Relaxed structures: In0.5Ga0.5As0.9375Sb0.0625/Al0.0625Ga0.9375As0.875Sb0.125 on InP(001)

Each layer is strained to the substrate's lattice, and an alloy is one quasirandom cell.

A superlattice of the two layers (Al2As43Ga32In14Sb5), relaxed in r2SCAN:
96
Lattice="8.3226 0 0 0 8.3226 0 0 0 34.3743" pbc="T T T"
Ga 4.109 4.168 0.727
In 4.141 8.308 0.727
In 0.024 0.073 0.816
In 0.047 4.1 0.859
As 6.104 4.147 2.162
As 6.221 0.021 2.292
As 2.219 4.232 2.301
As 2.106 8.237 2.378
In 2.129 2.1 3.816
In 6.18 2.128 3.803
Ga 2.126 6.208 3.77
In 6.204 6.203 3.771
As 0.108 6.137 5.177
As 8.314 2.187 5.306
As 4.057 6.243 5.297
As 4.158 2.075 5.422
Ga 0.04 4.203 6.688
Ga 4.127 4.18 6.682
In 0.033 8.285 6.703
Ga 4.122 8.301 6.699
As 6.228 4.248 7.982
As 2.1 4.154 8.094
As 6.118 8.232 8.09
As 2.2 0.018 8.203
Ga 6.105 6.203 9.439
Ga 2.127 2.123 9.545
In 6.211 2.114 9.534
Ga 2.198 6.211 9.463
Sb 8.306 6.253 10.817
As 0.113 2.079 10.935
As 4.158 6.136 10.939
As 4.061 2.189 11.056
In 0.024 4.126 12.527
Ga 4.13 4.199 12.471
In 4.126 8.288 12.463
In 0.054 0.043 12.551
As 6.129 4.156 13.909
As 6.229 0.017 14
As 2.187 4.274 13.987
As 2.113 8.216 14.131
In 2.11 2.132 15.483
In 6.211 2.11 15.528
Ga 2.107 6.192 15.524
In 6.23 6.223 15.512
As 0.022 2.118 17.046
As 0.11 6.203 16.974
As 4.063 6.218 17.012
As 4.139 2.105 17.079
Ga 4.054 0.001 18.327
Ga 0.115 8.309 18.316
Ga 0.03 4.175 18.423
Ga 4.138 4.159 18.418
Sb 6.238 8.308 19.744
As 2.093 0.015 19.788
As 2.096 4.148 19.808
As 6.23 4.161 19.763
Al 2.181 6.242 21.111
Ga 2.086 2.084 21.192
Ga 6.242 2.16 21.213
Ga 6.146 6.144 21.188
As 0.004 2.098 22.574
As 4.161 2.092 22.572
Sb 0.009 6.231 22.582
As 4.145 6.227 22.591
Ga 4.166 0.009 23.942
Ga 8.315 0.094 24.003
Ga 0.009 4.074 24.026
Ga 4.151 4.149 23.96
As 2.09 0.018 25.326
As 6.231 0.017 25.336
As 2.091 4.14 25.334
As 6.232 4.143 25.341
Ga 2.091 2.09 26.686
Ga 6.232 2.077 26.704
Ga 2.078 6.229 26.66
Ga 6.245 6.244 26.686
As 0.013 2.081 28.043
As 4.149 2.09 28.021
As 0.015 6.238 28.044
As 4.147 6.231 28.026
Ga 4.081 0.02 29.335
Ga 0.085 0.001 29.4
Ga 4.158 4.139 29.391
Ga 0.004 4.156 29.42
As 2.121 0.018 30.799
Sb 6.206 0.015 30.829
As 2.1 4.145 30.759
As 6.222 4.134 30.773
Al 2.193 6.219 32.093
Ga 2.1 2.108 32.182
Ga 6.122 6.118 32.197
Ga 6.222 2.192 32.297
Sb 0.016 6.225 33.531
As 0.037 2.11 33.563
As 4.12 2.183 33.638
As 4.126 6.131 33.608
